Relaxed structures: amorphous Fe79B13P8

A learned potential made each cell by melting and quenching, and DFT then relaxed it at 0 K.

A cell of the glass, with its volume free (B12Fe77P8), relaxed in r2SCAN:
97
Lattice="10.266 0 0 0 10.266 0 0 0 10.266" pbc="T T T"
Fe 0 1.237 0.026
Fe 7.494 9.215 0.088
Fe 1.647 9.475 0.135
Fe 8.982 3.347 0.186
Fe 3.748 7.915 0.285
Fe 7.294 1.522 0.42
P 9.716 9.247 0.677
Fe 1.596 6.648 1.044
Fe 4.315 5.277 1.124
B 0.025 4.91 1.192
Fe 4.86 2.026 1.268
Fe 9.379 6.953 1.313
Fe 5.383 9.796 1.453
Fe 2.392 1.595 1.598
Fe 2.164 4.183 1.662
Fe 6.835 5.903 1.884
B 8.22 2.685 2.033
P 6.76 8.094 1.998
Fe 2.898 9.346 2.148
Fe 0.05 2.919 2.248
Fe 6.49 3.624 2.169
Fe 0.378 0.426 2.32
Fe 8.309 9.662 2.393
Fe 4.667 7.312 2.502
Fe 8.774 4.751 2.599
Fe 0.48 8.299 2.696
Fe 6.636 1.287 2.884
B 8.919 1.371 2.882
Fe 4.009 3.339 2.998
P 2.437 7.224 3.081
Fe 0.838 5.43 3.201
P 5.298 5.207 3.32
Fe 8.24 7.223 3.444
Fe 4.284 0.773 3.511
Fe 1.925 2.717 3.863
Fe 1.773 0.111 4.155
Fe 8.039 2.846 4.212
B 10.032 3.967 4.245
Fe 6.296 9.188 4.201
Fe 3.152 5.464 4.266
Fe 3.86 8.548 4.428
P 8.172 0.546 4.578
Fe 9.392 8.934 4.559
Fe 10.138 1.851 4.744
Fe 7.445 5.086 4.679
Fe 5.563 3.477 4.821
Fe 9.712 6.161 4.987
Fe 5.312 6.633 5.071
Fe 1.38 7.935 5.087
B 4.695 10.206 5.432
Fe 3.766 1.983 5.514
Fe 6.254 1.23 5.599
Fe 7.513 7.316 5.773
Fe 1.327 3.947 5.873
P 1.644 1.562 6.104
B 7.172 3.353 6.133
Fe 9.186 3.967 6.182
Fe 2.813 9.755 6.214
Fe 3.801 4.442 6.315
Fe 0.173 10.133 6.327
Fe 7.799 9.578 6.474
Fe 3.264 6.987 6.58
Fe 5.389 8.581 6.663
Fe 8.388 1.717 6.796
Fe 6.188 5.245 6.845
Fe 0.88 6.229 6.949
Fe 9.607 8.016 6.864
B 1.504 8.37 7.198
Fe 5.483 2.925 7.349
Fe 4.659 0.53 7.54
Fe 8.705 5.861 7.607
B 0.153 4.392 7.783
Fe 2.883 2.209 7.898
Fe 0.184 2.302 7.893
Fe 2.287 4.584 8.117
Fe 1.529 0.134 8.249
Fe 7.757 3.645 8.299
Fe 7.389 7.832 8.281
Fe 3.383 8.761 8.295
Fe 6.922 0.493 8.417
Fe 9.21 10.045 8.594
B 6.772 5.736 8.699
Fe 4.435 5.826 8.73
Fe 2.039 7.026 8.904
B 8.623 1.791 8.968
P 5.471 8.977 9.125
Fe 9.871 7.708 9.194
P 5.354 1.948 9.349
Fe 0.284 5.502 9.495
B 2.029 1.469 9.779
Fe 3.747 0.35 9.949
Fe 3.58 3.367 9.918
Fe 1.136 3.35 9.99
Fe 6.058 4.172 10.016
B 2.609 5.277 10.047
Fe 8.185 5.568 10.134
Fe 6.032 7.005 10.264

A cell of the glass, with its volume free (B14Fe81P8), relaxed in r2SCAN:
103
Lattice="10.4395 0 0 0 10.4395 0 0 0 10.4395" pbc="T T T"
Fe 2.089 3.742 0.002
P 2.936 1.616 0.052
B 2.233 5.722 0.144
Fe 0.61 1.565 0.362
Fe 8.886 0.16 0.737
Fe 8.645 2.842 0.654
Fe 4.159 6.077 0.739
Fe 8.426 8.089 0.736
Fe 4.419 8.757 0.699
Fe 4.345 3.42 0.98
Fe 0.287 5.763 0.962
Fe 2.414 10.015 0.966
Fe 6.597 2.038 1.492
Fe 0.426 8.211 1.529
B 0.37 10.238 1.457
Fe 6.574 4.66 1.559
Fe 6.535 10.046 1.65
Fe 5.999 7.269 1.926
Fe 4.35 1.076 2.03
Fe 0.221 3.488 2.085
Fe 2.284 4.924 2.148
P 8.793 4.908 2.1
Fe 2.2 2.145 2.159
Fe 2.826 7.621 2.482
Fe 9.968 1.3 2.681
B 1.088 6.505 2.784
Fe 4.492 5.241 2.882
Fe 8.331 7.073 2.924
Fe 9.193 9.409 2.946
B 3.718 3.258 2.952
Fe 4.35 9.385 3.147
Fe 1.601 10.011 3.158
Fe 8.17 3.029 3.339
P 5.668 3.155 3.276
P 6.63 8.751 3.58
Fe 6.216 0.8 3.837
Fe 10.295 5.212 3.877
B 1.449 1.56 3.97
Fe 6.899 5.1 3.993
Fe 0.376 7.886 4.075
Fe 2.172 3.645 4.171
Fe 4.812 7.148 4.191
P 8.452 0.985 4.448
Fe 3.847 1.615 4.375
Fe 2.298 6.117 4.609
Fe 10.19 2.751 4.739
Fe 0.115 0.089 5.013
B 2.207 0.349 5.045
P 8.758 6.509 5.065
Fe 2.716 8.706 5.133
Fe 4.512 4.67 5.158
Fe 8.186 8.765 5.242
Fe 6.364 2.843 5.465
B 0.923 4.392 5.532
Fe 5.279 9.191 5.528
B 5.287 1.03 5.846
Fe 6.507 6.477 5.91
Fe 1.746 2.18 5.961
Fe 8.517 4.442 5.991
Fe 7.089 0.237 6.139
P 0.369 8.464 6.294
Fe 0.343 6.146 6.378
Fe 3.526 0.325 6.548
Fe 8.589 2.064 6.479
Fe 4.092 6.848 6.511
Fe 3.972 2.657 6.606
B 0.085 1.458 6.913
Fe 2.548 4.645 6.871
Fe 9.338 10.089 7.002
B 3.735 8.862 7.116
Fe 8.882 7.513 7.222
Fe 1.369 10.268 7.174
Fe 0.14 3.521 7.259
Fe 5.53 4.45 7.355
Fe 6.573 8.163 7.61
Fe 2.055 7.644 7.701
Fe 6.065 2.012 7.812
B 7.755 0.673 7.955
B 5.457 6.414 7.973
Fe 5.373 10.159 7.991
P 9.551 5.319 8.14
Fe 7.383 5.745 8.1
B 4.007 1.293 8.27
Fe 1.75 1.958 8.433
Fe 8.155 3.399 8.441
Fe 9.664 1.397 8.85
Fe 1.257 5.613 8.769
Fe 3.704 5.566 8.909
Fe 4.333 7.913 8.867
Fe 4.001 3.18 8.961
Fe 8.618 9.405 9.044
Fe 3.023 9.971 9.006
B 7.856 7.506 9.213
Fe 10.06 7.285 9.547
Fe 10.322 3.7 9.701
Fe 0.515 9.658 9.684
Fe 7.303 1.21 9.789
Fe 6.232 3.764 9.809
Fe 6.137 6.63 9.982
Fe 6.485 9.123 9.954
Fe 5.063 1.023 10.144
Fe 2.215 7.711 10.231
Fe 8.306 5.539 10.345

A cell of the glass, with its volume free (B12Fe77P8), relaxed in r2SCAN:
97
Lattice="10.2323 0 0 0 10.2323 0 0 0 10.2323" pbc="T T T"
Fe 10.172 1.752 0.123
B 3.894 3.882 0.47
Fe 0.291 9.544 0.463
Fe 8.612 5.892 0.576
B 0.128 7.42 0.741
Fe 6.375 9.136 0.67
Fe 8.248 2.889 0.988
P 10.107 4.106 1.038
P 2.6 9.261 1.117
Fe 6.491 1.294 1.266
Fe 2.172 7.05 1.341
Fe 8.566 8.246 1.416
Fe 6.421 6.54 1.707
Fe 4.436 0.186 1.843
Fe 3.402 2.419 1.84
Fe 4.261 5.49 1.78
Fe 1.473 0.853 1.971
Fe 2.023 4.578 1.979
Fe 4.433 8.006 2.01
Fe 5.684 3.411 2.065
Fe 8.888 0.407 2.257
Fe 7.82 4.603 2.533
Fe 0.583 8.528 2.542
Fe 10.15 6.02 2.607
B 8.21 6.719 2.672
Fe 10.068 2.664 2.799
B 7.82 2.484 2.991
Fe 6.786 8.659 3.079
B 5.812 5.134 3.243
B 3.14 0.799 3.34
Fe 2.709 9.041 3.538
Fe 6.764 0.808 3.637
Fe 2.621 6.437 3.622
Fe 4.737 1.922 3.836
Fe 2.11 2.463 3.872
Fe 3.876 4.299 3.908
Fe 0.479 0.259 4.075
Fe 4.963 6.826 4.126
Fe 8.876 8.061 4.143
B 8.536 9.991 4.312
Fe 1.009 4.618 4.351
Fe 7.364 6.105 4.388
Fe 4.967 9.491 4.433
Fe 8.807 3.964 4.52
Fe 6.321 3.682 4.681
Fe 0.856 7.716 4.732
Fe 8.698 1.644 4.932
B 0.327 2.666 4.867
B 6.656 7.914 4.989
Fe 3.184 0.626 5.427
Fe 9.727 5.995 5.611
B 1.626 9.422 5.573
Fe 3.243 8.001 5.707
Fe 7.173 9.646 5.849
P 4.316 2.945 5.89
P 1.958 6.04 5.906
Fe 6.003 1.413 6
Fe 2.14 3.407 6.124
Fe 9.78 9.451 6.143
Fe 0.924 1.222 6.215
B 7.681 2.952 6.177
Fe 4.062 5.272 6.185
Fe 5.763 6.991 6.541
Fe 7.643 4.979 6.56
Fe 9.809 3.513 6.657
Fe 8.194 7.474 6.651
Fe 4.816 9.464 6.938
Fe 0.796 7.555 7.335
Fe 8.55 1.642 7.543
Fe 6.031 3.291 7.596
Fe 2.354 9.67 7.559
Fe 3.83 1.417 7.69
P 8.249 9.587 7.836
Fe 1.427 4.906 7.869
P 9.446 5.827 7.938
Fe 3.705 7.465 8.019
Fe 1.133 2.307 8.216
P 5.102 5.521 8.24
Fe 6.24 0.584 8.448
Fe 3.607 3.687 8.434
Fe 6.49 8.373 8.507
Fe 0.185 10.197 8.45
Fe 7.275 5.998 8.727
Fe 9.093 3.792 9.041
Fe 9.224 7.898 9.182
P 7.108 2.392 9.428
Fe 1.885 8.192 9.44
Fe 4.297 9.55 9.485
Fe 2.391 0.852 9.835
Fe 3.106 5.616 9.825
Fe 0.66 5.79 9.918
Fe 8.259 0.19 10.028
Fe 4.68 2.051 9.954
Fe 5.113 7.023 9.998
Fe 5.934 4.381 10.104
Fe 1.841 3.379 10.18
B 7.266 7.41 10.193

A cell of the glass, with its volume free (B14Fe81P8), relaxed in r2SCAN:
103
Lattice="10.4002 0 0 0 10.4002 0 0 0 10.4002" pbc="T T T"
Fe 6.209 1.691 0.003
Fe 3.985 2.65 0.028
Fe 3.564 7.977 0.037
Fe 0.918 5.888 0.11
Fe 3.733 0.089 0.241
Fe 10.335 2.292 0.176
Fe 6.982 7.806 0.379
Fe 1.817 3.726 0.471
Fe 9.186 9.116 0.491
P 7.186 10.08 0.636
Fe 0.9 8.085 0.798
Fe 7.474 5.508 1.04
Fe 0.732 0.252 1.08
Fe 8.004 3.02 1.061
P 9.729 4.536 1.125
P 3.9 4.461 1.37
Fe 5.181 6.267 1.389
Fe 5.305 9.267 1.614
P 4.716 1.33 1.832
Fe 2.531 6.269 1.84
Fe 8.845 0.851 1.913
Fe 2.413 1.68 2.005
Fe 2.585 9.313 2.071
Fe 9.26 7.054 2.209
Fe 5.969 3.558 2.409
P 10.04 9.199 2.515
Fe 0.092 2.68 2.818
Fe 0.635 5.19 2.785
P 3.969 7.718 2.801
Fe 7.732 9.018 2.755
Fe 6.564 0.863 3.029
B 6.534 5.466 3.01
Fe 2.568 3.761 3.109
Fe 8.556 4.893 3.096
Fe 6.107 7.405 3.382
Fe 1.279 7.697 3.439
Fe 0.739 0.318 3.587
Fe 4.378 5.433 3.595
Fe 8.138 2.694 3.674
P 3.051 0.368 3.792
Fe 4.457 2.17 4.022
B 10.104 6.491 4.142
Fe 4.893 9.487 4.193
Fe 8.816 0.493 4.332
B 6.33 2.564 4.541
Fe 8.035 6.708 4.506
B 1.018 3.752 4.595
Fe 2.003 5.557 4.694
Fe 9.764 8.669 4.735
Fe 1.863 1.923 4.857
Fe 6.123 4.566 4.932
Fe 3.44 7.477 5.106
Fe 9.696 4.744 5.185
Fe 7.194 8.933 5.173
Fe 2.091 9.554 5.432
Fe 10.041 2.294 5.489
B 0.249 0.217 5.588
Fe 6.438 0.718 5.57
Fe 3.291 3.687 5.671
B 4.15 5.53 5.707
Fe 5.721 6.892 5.76
Fe 0.789 7.069 5.923
Fe 3.754 0.936 6.07
Fe 7.811 2.799 6.125
Fe 5.395 2.744 6.59
Fe 7.713 5.449 6.597
Fe 4.912 9.277 6.66
Fe 8.852 0.176 6.791
Fe 0.953 3.94 6.837
Fe 8.619 7.757 6.858
B 2.404 8.037 6.88
Fe 2.582 5.796 7.141
Fe 0.427 9.047 7.096
Fe 1.404 1.208 7.209
B 9.167 4.086 7.215
B 6.987 9.486 7.169
Fe 5.195 4.932 7.622
Fe 10.17 6.04 7.81
Fe 6.522 7.525 7.881
Fe 6.749 1.026 7.953
Fe 9.676 2.149 7.992
Fe 4.088 7.406 7.999
Fe 3.197 3.383 8.215
Fe 2.841 9.656 8.198
Fe 4.318 1.101 8.441
Fe 7.461 3.232 8.555
B 5.35 2.859 8.698
B 1.515 4.841 8.738
B 9.937 8.167 8.737
B 1.118 3.02 8.8
Fe 1.569 7.532 8.791
Fe 8.188 9.227 8.799
Fe 7.635 5.547 8.956
Fe 0.268 10.194 9.112
Fe 5.488 9.427 9.166
Fe 9.859 4.251 9.256
Fe 2.046 1.377 9.619
P 5.509 6.449 9.581
Fe 3.335 5.553 9.661
Fe 8.526 1.016 9.751
Fe 9.207 6.859 10.065
B 2.01 9.485 10.15
Fe 5.776 4.233 10.187
